Relaxed point defects in MgIn2Te4 (R-3m)

Each is one defect in a periodic cell, named by the atoms that it adds and removes. Nearby atoms may have rearranged, and its site needn't be the most stable one. Unless it was free, the lattice is the bulk crystal's, which may come from another functional.

One Te vacancy (In14Mg7Te27, charge +2), relaxed in r2SCAN+rVV10:
48
Lattice="-10.953 3.7942 0 -2.1906 11.3827 0 0 -5.059 -14.3851" pbc="T T T"
Mg -2.224 -1.456 -14.051
Mg -10.758 6.409 -14.071
Mg -4.545 2.663 -14.047
Te -10.966 3.786 -12.969
Te -8.771 -0.011 -12.903
Te -4.393 0.046 -12.942
Te -2.161 3.774 -12.924
Te -6.738 3.877 -12.833
Te -4.375 7.43 -12.799
Te -8.615 7.692 -12.846
In -4.372 0.018 -10.208
In -8.653 0.054 -10.191
In -2.197 3.67 -10.188
In -10.956 3.795 -10.239
In -6.599 3.82 -10.128
In -8.753 7.593 -10.142
In -4.483 7.634 -10.095
Te -2.189 -1.207 -8.855
Te -10.938 6.297 -8.861
Te -2.175 6.304 -8.938
Te -8.807 2.544 -8.849
Te -4.421 2.52 -8.847
Te -6.609 6.311 -8.764
Te -8.721 10.123 -8.842
In -2.189 6.312 -5.858
Te -2.183 3.547 -5.639
Te -4.57 7.73 -5.639
Te -10.738 11.495 -5.64
Te -10.946 3.807 -5.5
Te -6.585 3.791 -5.493
Te -8.751 7.59 -5.498
Te -4.369 0.009 -5.449
In -8.799 2.544 -4.157
In -6.573 6.293 -4.166
In -4.425 2.54 -4.135
In -10.91 6.332 -4.148
In -8.747 10.085 -4.141
In -4.349 10.164 -4.131
Te -6.436 6.325 -1.458
Te -4.338 2.569 -1.422
Te -11.011 6.393 -1.441
Te -4.331 10.047 -1.421
Te -8.828 10.101 -1.433
Te -10.998 13.83 -1.448
Mg -8.723 7.519 -0.054
Mg -6.566 11.371 -0.06
Mg -10.936 3.832 -0.034
Mg -6.618 3.797 -0.045

One Te vacancy (In14Mg7Te27, charge -2), relaxed in r2SCAN+rVV10:
48
Lattice="-10.953 3.7942 0 -2.1906 11.3827 0 0 -5.059 -14.3851" pbc="T T T"
Mg -4.325 2.562 -14.366
Mg -10.895 6.33 -14.369
Mg -10.88 -1.253 -14.321
Mg -6.555 -1.251 -14.336
Mg -2.117 -1.305 -14.317
Mg -8.737 2.488 -14.345
Mg -6.474 6.3 -14.314
Te -8.693 0.034 -12.882
Te -4.33 -0.011 -12.924
Te -10.919 3.832 -12.882
Te -6.542 3.777 -12.891
Te -2.153 3.781 -12.905
Te -8.708 7.584 -12.908
Te -4.28 7.559 -12.84
In -4.437 -0.189 -10.19
In -2.634 4.219 -10.179
In -3.592 7.045 -10.156
In -8.806 7.624 -10.155
In -9.38 0.112 -10.119
In -6.611 3.84 -10.143
In -11.108 3.944 -10.134
Te -2.157 -1.529 -9.018
Te -6.447 6.429 -9.004
Te -11.217 6.582 -8.997
Te -9.014 10.208 -8.992
Te -4.478 2.372 -8.912
Te -8.855 2.753 -8.857
Te -4.388 0.001 -5.554
Te -10.96 3.811 -5.56
Te -8.74 7.587 -5.581
Te -4.354 7.584 -5.559
Te -6.548 3.786 -5.533
Te -2.211 3.805 -5.531
Te -10.963 11.368 -5.542
In -8.772 2.535 -4.215
In -4.379 2.505 -4.157
In -10.941 6.345 -4.217
In -6.558 6.321 -4.208
In -2.199 6.323 -4.166
In -8.759 10.095 -4.195
In -4.389 10.12 -4.213
Te -8.715 2.522 -1.504
Te -10.91 6.311 -1.508
Te -6.516 6.322 -1.491
Te -2.148 6.296 -1.459
Te -8.701 10.093 -1.476
Te -4.321 10.123 -1.508
Te -4.347 2.503 -1.441

One Te vacancy (In14Mg7Te27, charge +1, atomic moments summing to 0.6 μB), loosely relaxed in r2SCAN+rVV10:
48
Lattice="-10.953 3.7942 0 -2.1906 11.3827 0 0 -5.059 -14.3851" pbc="T T T"
Mg -2.22 -1.474 -14.074
Mg -4.573 2.676 -14.079
Mg -10.745 6.433 -14.086
Te -4.384 0.055 -12.951
Te -10.976 3.801 -12.965
Te -8.771 -0.001 -12.902
Te -2.172 3.767 -12.94
Te -6.747 3.883 -12.822
Te -4.387 7.426 -12.796
Te -8.609 7.706 -12.834
In -8.691 0.037 -10.185
In -4.378 0.021 -10.215
In -2.198 3.71 -10.2
In -10.957 3.795 -10.231
In -6.608 3.824 -10.113
In -8.755 7.596 -10.13
In -4.455 7.616 -10.085
Te -2.198 -1.209 -8.858
Te -4.415 2.525 -8.859
Te -10.95 6.303 -8.863
Te -2.174 6.297 -8.901
Te -8.814 2.537 -8.838
Te -6.609 6.318 -8.753
Te -8.728 10.132 -8.845
Te -2.219 3.321 -5.706
In -2.128 6.253 -5.65
Te -4.629 7.793 -5.695
Te -10.588 11.598 -5.686
Te -10.887 3.746 -5.476
Te -6.542 3.87 -5.458
Te -8.82 7.576 -5.461
Te -4.379 -0.036 -5.431
In -8.709 2.542 -4.156
In -4.419 2.499 -4.155
In -10.974 6.27 -4.166
In -6.545 6.389 -4.188
In -8.762 10.089 -4.159
In -4.34 10.135 -4.162
Te -6.454 6.351 -1.465
Te -4.356 2.567 -1.432
Te -11.02 6.388 -1.448
Te -8.844 10.104 -1.439
Te -4.338 10.063 -1.436
Te -10.991 13.857 -1.44
Mg -8.741 7.535 -0.053
Mg -6.579 11.372 -0.072
Mg -10.946 3.835 -0.031
Mg -6.614 3.815 -0.05

One Te vacancy (In14Mg7Te27, charge -1, atomic moments summing to 0.6 μB), relaxed in r2SCAN+rVV10:
48
Lattice="-10.953 3.7942 0 -2.1906 11.3827 0 0 -5.059 -14.3851" pbc="T T T"
Mg -6.54 -1.292 -14.367
Mg -8.757 2.517 -14.371
Mg -10.888 6.329 -14.379
Mg -2.131 -1.297 -14.331
Mg -4.354 2.566 -14.349
Mg -6.488 6.29 -14.334
Te -8.716 0.025 -12.891
Te -4.352 -0.01 -12.918
Te -10.94 3.837 -12.885
Te -6.568 3.774 -12.885
Te -2.166 3.821 -12.908
Te -8.709 7.574 -12.911
Te -4.307 7.565 -12.87
In -4.423 -0.153 -10.193
In -9.244 0.075 -10.158
In -2.5 4.193 -10.187
In -3.679 7.124 -10.182
In -8.761 7.621 -10.17
In -6.616 3.808 -10.143
In -11.104 3.937 -10.148
Te -2.152 -1.519 -8.988
Te -6.425 6.392 -8.975
Te -11.145 6.561 -8.956
Te -4.411 2.436 -8.906
Te -8.879 2.687 -8.851
Te -8.975 10.189 -8.948
Te -4.395 0.005 -5.561
Te -10.964 3.808 -5.553
Te -8.739 7.585 -5.569
Te -6.559 3.788 -5.526
Te -2.212 3.827 -5.515
Te -4.372 7.579 -5.529
Te -10.982 11.366 -5.529
In -8.776 2.532 -4.212
In -4.383 2.51 -4.17
In -10.95 6.346 -4.226
In -6.578 6.314 -4.184
In -8.765 10.101 -4.206
In -4.4 10.122 -4.22
In -2.21 6.337 -4.135
Te -8.732 2.522 -1.496
Te -4.34 2.496 -1.453
Te -10.92 6.332 -1.514
Te -6.529 6.304 -1.461
Te -8.705 10.097 -1.484
Te -4.342 10.106 -1.513
Te -2.163 6.312 -1.423
Mg -10.921 3.819 -0.008

One Mg vacancy (In14Mg6Te28, charge -2), relaxed in r2SCAN+rVV10:
48
Lattice="-10.953 3.7942 0 -2.1906 11.3827 0 0 -5.059 -14.3851" pbc="T T T"
Mg -6.482 6.312 -14.381
Te -4.38 0.007 -12.956
Te -2.2 3.931 -12.955
Te -8.87 -0.045 -12.943
Te -10.967 3.848 -12.915
Te -6.6 3.771 -12.914
Te -4.302 7.548 -12.924
Te -8.732 7.593 -12.925
In -8.733 0.015 -10.269
In -2.189 3.769 -10.282
In -4.406 7.612 -10.253
In -4.378 0.003 -10.245
In -10.95 3.801 -10.203
In -6.575 3.792 -10.203
In -8.761 7.585 -10.215
Te -2.201 -1.248 -8.872
Te -8.767 2.527 -8.862
Te -4.383 2.518 -8.882
Te -10.955 6.327 -8.87
Te -6.58 6.32 -8.866
Te -2.191 6.319 -8.912
Te -8.748 10.115 -8.884
Te -4.386 0.002 -5.505
Te -10.945 3.797 -5.477
Te -6.555 3.794 -5.522
Te -2.18 3.788 -5.518
Te -8.752 7.598 -5.507
Te -4.37 7.59 -5.525
Te -10.934 11.364 -5.517
In -4.374 2.531 -4.173
In -6.561 6.321 -4.185
In -2.185 6.315 -4.186
In -8.729 2.503 -4.135
In -10.945 6.347 -4.106
In -8.756 10.113 -4.144
In -4.402 10.101 -4.118
Te -4.409 2.53 -1.463
Te -8.839 2.574 -1.464
Te -6.543 6.35 -1.474
Te -2.175 6.277 -1.474
Te -10.943 6.19 -1.432
Te -8.76 10.113 -1.433
Te -4.273 10.166 -1.444
Mg -2.147 3.714 0.001
Mg -6.659 3.811 -0.005
Mg -8.815 7.524 -0.002
Mg -4.33 7.657 -0.002
Mg -10.994 11.469 -0.006

One Mg vacancy (In14Mg6Te28, charge -1, atomic moments summing to 0.6 μB), relaxed in r2SCAN+rVV10:
48
Lattice="-10.953 3.7942 0 -2.1906 11.3827 0 0 -5.059 -14.3851" pbc="T T T"
Mg -2.128 -1.356 -14.379
Mg -6.639 -1.183 -14.358
Mg -8.802 2.474 -14.38
Te -8.974 -0.065 -12.958
Te -2.263 3.951 -12.951
Te -4.38 -0.005 -12.938
Te -6.627 3.742 -12.906
Te -10.994 3.845 -12.917
Te -4.401 7.525 -12.9
Te -8.778 7.616 -12.945
In -8.751 0.018 -10.274
In -2.213 3.773 -10.258
In -4.393 -0.004 -10.221
In -10.963 3.788 -10.196
In -6.589 3.789 -10.19
In -8.789 7.589 -10.222
In -4.408 7.588 -10.203
Te -2.213 -1.261 -8.867
Te -8.781 2.521 -8.863
Te -4.4 2.514 -8.873
Te -10.977 6.32 -8.88
Te -6.612 6.317 -8.869
Te -2.197 6.314 -8.892
Te -8.775 10.112 -8.888
Te -4.36 0.006 -5.502
Te -10.94 3.804 -5.496
Te -6.524 3.799 -5.519
Te -2.159 3.798 -5.511
Te -8.735 7.602 -5.515
Te -4.355 7.597 -5.524
Te -10.923 11.377 -5.521
In -8.728 2.528 -4.185
In -4.346 2.529 -4.167
In -6.547 6.326 -4.197
In -2.173 6.33 -4.192
In -8.742 10.12 -4.168
In -10.924 6.345 -4.13
In -4.385 10.1 -4.114
Te -8.741 2.595 -1.489
Te -2.147 6.276 -1.47
Te -6.513 6.376 -1.481
Te -8.761 10.124 -1.451
Te -4.36 2.503 -1.444
Te -10.878 6.171 -1.437
Te -4.167 10.184 -1.429
Mg -4.339 7.647 -0.007
Mg -6.503 11.302 -0.029
Mg -11.012 11.478 -0.009

One In vacancy (In13Mg7Te28, charge -3), relaxed in r2SCAN+rVV10:
48
Lattice="-10.953 3.7942 0 -2.1906 11.3827 0 0 -5.059 -14.3851" pbc="T T T"
Mg -2.209 6.318 -14.383
Te -2.202 -3.701 -12.921
Te -8.76 0.013 -12.879
Te -4.382 0.01 -12.876
Te -10.942 3.816 -12.88
Te -6.508 3.777 -12.94
Te -2.201 3.815 -12.854
Te -8.82 7.56 -12.935
In -8.766 -0.01 -10.161
In -4.398 -0.011 -10.167
In -10.945 3.778 -10.173
In -6.571 3.786 -10.232
In -8.767 7.575 -10.226
In -4.387 7.595 -10.21
In -2.195 3.808 -10.142
Te -6.58 6.309 -8.869
Te -2.199 -1.274 -8.823
Te -8.741 2.521 -8.827
Te -4.407 2.527 -8.828
Te -10.944 6.315 -8.831
Te -2.215 6.35 -8.812
Te -8.782 10.078 -8.822
Te -2.184 3.869 -5.486
Te -4.304 7.527 -5.472
Te -4.38 -0.019 -5.443
Te -10.929 3.775 -5.438
Te -6.57 3.803 -5.431
Te -8.77 7.566 -5.436
Te -11.056 11.323 -5.429
In -8.753 2.399 -4.191
In -4.273 2.576 -4.233
In -11.066 6.365 -4.211
In -6.47 6.38 -4.2
In -4.376 9.981 -4.226
In -8.868 10.161 -4.224
Te -2.184 6.338 -1.683
Te -4.36 2.524 -1.482
Te -10.952 6.306 -1.464
Te -6.584 6.328 -1.456
Te -8.757 10.127 -1.478
Te -4.387 10.117 -1.477
Te -8.747 2.546 -1.449
Mg -2.179 3.994 -0.162
Mg -4.22 7.504 -0.159
Mg -11.115 11.308 -0.153
Mg -6.542 3.793 -0.01
Mg -8.769 7.615 -0.018
Mg -6.569 11.391 -0.019

One In vacancy (In13Mg7Te28, charge -2, atomic moments summing to 0.6 μB), relaxed in r2SCAN+rVV10:
48
Lattice="-10.953 3.7942 0 -2.1906 11.3827 0 0 -5.059 -14.3851" pbc="T T T"
Mg -0.03 -5.029 -14.375
Mg -6.564 6.321 -14.378
Te -2.235 -3.711 -12.913
Te -8.788 0.006 -12.89
Te -4.443 -0.014 -12.863
Te -10.983 3.805 -12.892
Te -6.544 3.762 -12.926
Te -2.24 3.817 -12.864
Te -8.845 7.54 -12.928
In -8.781 -0.013 -10.164
In -10.962 3.776 -10.173
In -6.587 3.78 -10.21
In -8.782 7.57 -10.212
In -4.394 7.578 -10.195
In -4.396 -0.016 -10.144
In -2.206 3.787 -10.143
Te -6.593 6.305 -8.864
Te -2.202 -1.287 -8.821
Te -8.766 2.514 -8.831
Te -4.415 2.52 -8.823
Te -10.962 6.306 -8.829
Te -2.218 6.325 -8.821
Te -8.792 10.082 -8.832
Te -2.181 3.927 -5.455
Te -4.254 7.509 -5.451
Te -4.357 -0.018 -5.447
Te -10.927 3.796 -5.446
Te -6.555 3.797 -5.444
Te -8.745 7.577 -5.448
Te -11.057 11.327 -5.433
In -8.747 2.412 -4.217
In -4.261 2.577 -4.245
In -11.052 6.386 -4.237
In -6.455 6.376 -4.221
In -4.359 9.982 -4.239
In -8.857 10.171 -4.243
Te -2.117 6.365 -1.733
Te -4.321 2.52 -1.485
Te -8.746 2.577 -1.469
Te -6.531 6.32 -1.467
Te -10.941 6.367 -1.48
Te -8.725 10.136 -1.49
Te -4.328 10.086 -1.478
Mg -2.218 4.005 -0.126
Mg -4.225 7.473 -0.11
Mg -11.095 11.337 -0.122
Mg -6.557 3.766 -0.014
Mg -8.753 7.615 -0.018

One interstitial Te atom (In14Mg7Te29, charge -2), relaxed in r2SCAN+rVV10:
50
Lattice="-10.953 3.7942 0 -2.1906 11.3827 0 0 -5.059 -14.3851" pbc="T T T"
Mg -6.622 -1.242 -14.357
Mg -10.92 6.334 -14.363
Mg -2.178 -1.241 -14.237
Te -6.568 3.717 -13.061
Te -8.84 0.035 -13.032
Te -10.852 3.817 -12.953
Te -4.419 0.029 -12.858
Te -2.179 3.812 -12.891
Te -8.754 7.608 -12.891
Te -4.403 7.574 -12.856
In -8.813 0.042 -10.314
In -6.592 3.735 -10.345
In -4.375 0.085 -10.154
In -10.91 3.888 -10.229
In -2.191 3.85 -10.17
In -8.769 7.654 -10.165
In -4.454 7.582 -10.138
Te -2.126 -1.187 -8.924
Te -8.753 2.526 -8.915
Te -4.376 2.582 -8.858
Te -6.64 6.177 -8.937
Te -2.229 6.375 -8.867
Te -8.848 10.235 -8.931
Te -10.945 6.423 -8.84
Te -6.563 8.855 -7.198
Te -10.954 3.687 -5.558
Te -4.307 0.145 -5.456
Te -6.57 3.737 -5.535
Te -2.191 3.791 -5.481
Te -8.81 7.511 -5.478
Te -4.288 7.466 -5.461
Te -10.905 11.327 -5.526
In -8.682 10.122 -4.253
In -8.756 2.467 -4.226
In -10.98 6.223 -4.171
In -6.572 6.233 -4.241
In -4.369 10.049 -4.231
In -2.133 6.273 -4.081
In -4.351 2.585 -4.048
Te -8.774 2.515 -1.506
Te -6.537 6.299 -1.537
Te -8.742 10.134 -1.536
Te -4.389 10.101 -1.507
Te -11.054 6.305 -1.446
Te -2.115 6.289 -1.364
Te -4.383 2.608 -1.332
Mg -8.776 7.566 -0.158
Mg -4.333 7.57 -0.039
Mg -6.571 11.384 -0.004
Mg -2.225 11.377 -0.034

One interstitial Te atom (In14Mg7Te29, charge -1, atomic moments summing to 0.6 μB), relaxed in r2SCAN+rVV10:
50
Lattice="-10.953 3.7942 0 -2.1906 11.3827 0 0 -5.059 -14.3851" pbc="T T T"
Mg -6.619 -1.232 -14.362
Mg -10.927 6.348 -14.355
Mg -2.179 -1.259 -14.268
Te -8.848 0.041 -13.019
Te -6.563 3.721 -13.048
Te -4.412 0.017 -12.875
Te -10.898 3.819 -12.92
Te -2.186 3.81 -12.895
Te -8.757 7.612 -12.901
Te -4.394 7.565 -12.895
In -8.864 0.016 -10.31
In -6.596 3.695 -10.342
In -4.412 0.078 -10.174
In -2.21 3.824 -10.18
In -10.873 3.87 -10.201
In -4.454 7.545 -10.185
In -8.788 7.621 -10.187
Te -2.167 -1.224 -8.956
Te -6.643 6.15 -8.975
Te -8.879 10.209 -8.954
Te -8.754 2.485 -8.895
Te -2.252 6.346 -8.867
Te -4.391 2.561 -8.847
Te -10.967 6.392 -8.834
Te -6.567 8.854 -7.198
Te -10.935 3.719 -5.562
Te -6.558 3.759 -5.544
Te -2.193 3.833 -5.499
Te -10.887 11.355 -5.529
Te -4.306 0.17 -5.421
Te -8.781 7.544 -5.445
Te -4.257 7.492 -5.443
In -8.738 2.495 -4.216
In -11.025 6.24 -4.198
In -6.536 6.245 -4.222
In -4.354 10.079 -4.209
In -8.685 10.157 -4.211
In -4.35 2.624 -4.05
In -2.083 6.301 -4.085
Te -8.762 2.518 -1.501
Te -11.003 6.303 -1.478
Te -6.535 6.311 -1.52
Te -8.746 10.143 -1.501
Te -4.383 10.096 -1.495
Te -2.103 6.285 -1.375
Te -4.384 2.605 -1.343
Mg -8.769 7.586 -0.126
Mg -4.33 7.562 -0.032
Mg -6.571 11.383 -0.005
Mg -2.214 11.363 -0.043

One interstitial Mg atom (In14Mg8Te28, charge +2), relaxed in r2SCAN+rVV10:
50
Lattice="-10.953 3.7942 0 -2.1906 11.3827 0 0 -5.059 -14.3851" pbc="T T T"
Mg -6.648 -1.264 -14.376
Mg -8.678 2.527 -14.377
Mg -4.413 2.591 -14.351
Mg -6.616 6.282 -14.367
Mg -10.931 6.378 -14.378
Mg -13.113 10.067 -14.374
Te -8.793 0.021 -12.885
Te -2.191 3.779 -12.878
Te -8.755 7.615 -12.887
Te -4.492 0.064 -12.819
Te -10.861 3.846 -12.84
Te -6.573 3.816 -12.83
Te -4.384 7.517 -12.841
Mg -2.2 -1.235 -12.047
In -8.801 -0.021 -10.172
In -2.174 3.764 -10.166
In -8.762 7.611 -10.175
In -4.596 0.125 -10.069
In -6.575 3.794 -10.113
In -10.753 3.894 -10.088
In -4.398 7.366 -10.089
Te -2.2 -1.264 -9.084
Te -8.731 2.47 -8.768
Te -6.644 6.308 -8.766
Te -2.172 6.269 -8.779
Te -10.936 6.366 -8.775
Te -8.836 10.095 -8.775
Te -4.371 2.592 -8.749
Te -4.383 -0.033 -5.522
Te -10.972 3.751 -5.542
Te -6.591 3.82 -5.516
Te -2.188 3.798 -5.462
Te -8.728 7.596 -5.507
Te -4.396 7.619 -5.512
Te -10.921 11.381 -5.521
In -10.913 6.281 -4.263
In -8.773 2.524 -4.204
In -4.426 2.499 -4.249
In -6.557 6.326 -4.16
In -2.191 6.374 -4.238
In -8.763 10.106 -4.161
In -4.393 10.125 -4.149
Te -8.766 2.518 -1.487
Te -4.512 2.456 -1.514
Te -10.797 6.236 -1.528
Te -2.197 6.454 -1.501
Te -6.53 6.308 -1.44
Te -8.784 10.092 -1.442
Te -4.39 10.148 -1.43
Mg -2.169 3.768 -1.026

One interstitial Mg atom (In14Mg8Te28, charge +1, atomic moments summing to 0.6 μB), relaxed in r2SCAN+rVV10:
50
Lattice="-10.953 3.7942 0 -2.1906 11.3827 0 0 -5.059 -14.3851" pbc="T T T"
Mg -6.641 -1.265 -14.371
Mg -8.706 2.523 -14.378
Mg -4.402 2.583 -14.356
Mg -6.595 6.294 -14.36
Mg -10.925 6.354 -14.367
Mg -13.119 10.078 -14.376
Te -8.785 0.011 -12.89
Te -6.575 3.804 -12.851
Te -2.176 3.779 -12.881
Te -8.746 7.607 -12.885
Te -4.464 0.055 -12.827
Te -10.868 3.824 -12.837
Te -4.366 7.516 -12.849
Mg -2.19 -1.261 -12.002
In -8.836 -0.007 -10.168
In -2.164 3.786 -10.159
In -8.755 7.634 -10.165
In -4.583 0.147 -10.055
In -6.6 3.778 -10.131
In -10.76 3.96 -10.036
In -4.439 7.324 -10.031
Te -2.195 -1.255 -9.115
Te -8.709 2.454 -8.756
Te -4.377 2.631 -8.765
Te -8.838 10.121 -8.794
Te -6.746 6.228 -8.731
Te -2.13 6.25 -8.741
Te -10.924 6.474 -8.738
Te -10.969 3.739 -5.577
Te -4.377 -0.03 -5.536
Te -6.583 3.817 -5.521
Te -2.187 3.794 -5.481
Te -8.718 7.604 -5.528
Te -4.388 7.618 -5.53
Te -10.922 11.373 -5.531
In -4.418 2.5 -4.254
In -10.901 6.272 -4.292
In -8.766 2.518 -4.211
In -6.555 6.331 -4.171
In -2.187 6.364 -4.248
In -8.757 10.103 -4.171
In -4.383 10.124 -4.171
Te -10.823 6.246 -1.553
Te -4.527 2.457 -1.52
Te -2.197 6.437 -1.511
Te -10.967 13.899 -1.486
Te -6.542 6.312 -1.446
Te -8.772 10.099 -1.45
Te -4.39 10.14 -1.45
Mg -2.185 3.757 -0.942

One interstitial In atom (In15Mg7Te28, charge +2, atomic moments summing to 0.6 μB), relaxed in r2SCAN+rVV10:
50
Lattice="-10.953 3.7942 0 -2.1906 11.3827 0 0 -5.059 -14.3851" pbc="T T T"
Mg -6.662 -1.29 -14.362
Mg -8.677 2.503 -14.381
Mg -6.627 6.279 -14.358
Mg -10.939 6.378 -14.357
Mg -13.082 10.053 -14.375
Mg -4.412 2.597 -14.349
Te -8.783 0.016 -12.861
Te -2.196 3.771 -12.856
Te -8.759 7.603 -12.859
Te -4.556 0.098 -12.761
Te -6.579 3.806 -12.823
Te -10.746 3.894 -12.785
Te -4.37 7.365 -12.79
In -2.167 -1.282 -12.287
In -8.845 -0.012 -10.14
In -6.595 3.774 -10.1
In -2.163 3.785 -10.135
In -8.763 7.661 -10.136
In -4.589 0.188 -9.978
In -10.728 3.992 -9.971
In -4.439 7.294 -9.964
Te -2.19 -1.254 -9.258
Te -8.846 10.143 -8.759
Te -8.697 2.446 -8.731
Te -4.371 2.668 -8.702
Te -6.759 6.232 -8.713
Te -2.129 6.234 -8.702
Te -10.932 6.499 -8.693
Te -10.988 3.715 -5.591
Te -4.392 -0.045 -5.546
Te -6.603 3.834 -5.529
Te -8.696 7.606 -5.523
Te -4.409 7.643 -5.547
Te -10.895 11.376 -5.537
Te -2.191 3.788 -5.153
In -4.571 2.421 -4.202
In -8.777 2.517 -4.226
In -10.763 6.181 -4.244
In -6.539 6.335 -4.154
In -2.196 6.539 -4.206
In -4.407 10.136 -4.152
In -8.76 10.093 -4.147
Mg -2.172 3.774 -2.014
Te -4.502 2.461 -1.462
Te -10.812 6.228 -1.5
Te -2.198 6.447 -1.466
Te -10.954 13.887 -1.503
Te -6.528 6.291 -1.434
Te -8.786 10.088 -1.432
Te -4.389 10.144 -1.434

Te in place of one Mg atom (In14Mg6Te29, charge +1, atomic moments summing to 0.6 μB), relaxed in r2SCAN+rVV10:
49
Lattice="-10.953 3.7942 0 -2.1906 11.3827 0 0 -5.059 -14.3851" pbc="T T T"
Mg -2.237 -1.243 -14.382
Te -4.395 -0.022 -12.873
Te -2.193 3.711 -12.871
Te -10.979 3.809 -12.92
Te -6.536 3.802 -12.913
Te -8.747 7.601 -12.916
Te -8.696 0.085 -12.846
Te -4.448 7.637 -12.835
In -10.953 3.795 -10.195
In -6.573 3.793 -10.192
In -8.777 7.585 -10.189
In -8.765 0.02 -10.092
In -4.389 -0.017 -10.147
In -2.218 3.782 -10.113
In -4.438 7.61 -10.085
Te -10.957 6.309 -8.856
Te -2.177 -1.223 -8.814
Te -4.425 2.503 -8.833
Te -8.765 2.579 -8.833
Te -6.629 6.284 -8.83
Te -2.215 6.317 -8.841
Te -8.757 10.09 -8.823
Te -4.391 0.023 -5.571
Te -10.935 3.795 -5.554
Te -6.519 3.829 -5.563
Te -4.383 7.533 -5.563
Te -8.726 7.609 -5.562
Te -10.972 11.335 -5.58
Te -2.191 3.802 -5.538
In -8.711 2.502 -4.311
In -10.932 6.329 -4.28
In -4.384 10.091 -4.303
In -4.372 2.527 -4.204
In -6.577 6.321 -4.204
In -2.197 6.316 -4.199
In -8.759 10.128 -4.247
Te -8.7 2.482 -1.56
Te -4.399 2.519 -1.478
Te -6.61 6.318 -1.483
Te -2.168 6.309 -1.473
Te -10.956 6.414 -1.523
Te -4.45 10.033 -1.549
Te -8.753 10.143 -1.521
Te -0.001 0.003 -0.007
Mg -6.555 3.801 0.001
Mg -4.402 7.514 -0.009
Mg -8.744 7.667 -0.002
Mg -10.913 11.364 -0.006
Mg -6.591 11.376 -0.011

Te in place of one In atom (In13Mg7Te29, charge +1), relaxed in r2SCAN+rVV10:
49
Lattice="-10.953 3.7942 0 -2.1906 11.3827 0 0 -5.059 -14.3851" pbc="T T T"
Mg -2.22 -1.348 -14.285
Mg -10.825 6.388 -14.269
Mg -4.498 2.601 -14.246
Te -10.97 3.797 -12.959
Te -2.185 3.78 -12.955
Te -8.784 -0.013 -12.939
Te -4.404 0.031 -12.935
Te -6.667 3.831 -12.854
Te -4.389 7.538 -12.882
Te -8.692 7.644 -12.871
In -8.767 0.008 -10.224
In -4.384 0.002 -10.204
In -10.968 3.804 -10.231
In -2.189 3.783 -10.225
In -8.755 7.601 -10.154
In -4.382 7.573 -10.167
In -6.582 3.803 -10.142
Te -2.194 -1.262 -8.883
Te -8.8 2.526 -8.882
Te -4.374 2.526 -8.871
Te -10.966 6.315 -8.878
Te -2.179 6.301 -8.88
Te -8.779 10.146 -8.861
Te -6.575 6.329 -8.818
Te -2.232 3.567 -5.652
Te -4.544 7.708 -5.653
Te -4.377 -0.049 -5.528
Te -10.924 3.761 -5.534
Te -6.541 3.829 -5.531
Te -8.814 7.577 -5.518
Te -10.783 11.479 -5.544
In -4.412 2.474 -4.193
In -8.719 2.599 -4.173
In -10.986 6.275 -4.202
Te -2.153 6.316 -4.198
In -6.594 6.354 -4.202
In -8.701 10.07 -4.156
In -4.36 10.129 -4.183
Te -8.775 2.527 -1.466
Te -4.375 2.517 -1.475
Te -6.519 6.32 -1.484
Te -10.988 6.354 -1.487
Te -2.141 6.379 -1.507
Te -4.373 10.088 -1.468
Te -8.757 10.096 -1.447
Mg -0.021 0.021 -0.032
Mg -6.583 3.79 -0.031
Mg -8.755 7.552 -0.025
Mg -6.568 11.375 0

Mg in place of one Te atom (In14Mg8Te27, charge +2), relaxed in r2SCAN+rVV10:
49
Lattice="-10.953 3.7942 0 -2.1906 11.3827 0 0 -5.059 -14.3851" pbc="T T T"
Mg -6.524 -1.224 -14.372
Mg -6.637 6.34 -14.365
Mg -2.225 -1.49 -14.172
Mg -4.773 2.63 -14.021
Mg -10.584 6.351 -14.02
Te -2.179 3.712 -13.11
Te -8.746 -0.022 -12.985
Te -10.983 3.74 -12.992
Te -4.341 0.053 -12.948
Te -4.378 7.404 -12.872
Te -6.851 3.922 -12.8
Te -8.599 7.768 -12.773
In -8.735 -0.035 -10.26
In -10.952 3.745 -10.254
In -2.181 3.717 -10.298
In -4.369 -0.038 -10.207
In -6.604 3.794 -10.082
In -4.383 7.522 -10.148
In -8.738 7.588 -10.053
Te -2.148 6.221 -8.965
Te -2.183 -1.302 -8.904
Te -8.811 2.462 -8.882
Te -4.349 2.509 -8.918
Te -10.988 6.27 -8.918
Te -6.56 6.307 -8.762
Te -8.76 10.149 -8.847
Te -4.411 0.059 -5.562
Te -10.954 3.845 -5.578
Te -4.293 7.539 -5.594
Te -11.012 11.338 -5.583
Te -6.514 3.822 -5.545
Te -8.758 7.623 -5.512
Te -2.193 3.972 -5.408
In -8.731 2.501 -4.4
In -4.419 10.079 -4.412
In -6.517 6.386 -4.275
In -4.338 2.561 -4.2
In -10.979 6.358 -4.242
In -8.813 10.184 -4.243
In -2.186 6.378 -3.798
Mg -2.196 8.283 -1.743
Te -4.36 10.023 -1.622
Te -10.976 13.815 -1.615
Te -4.368 2.508 -1.466
Te -6.48 6.285 -1.529
Te -11.021 6.363 -1.514
Te -8.784 10.084 -1.494
Mg -10.933 3.858 -0.067
Mg -8.763 7.508 -0.123
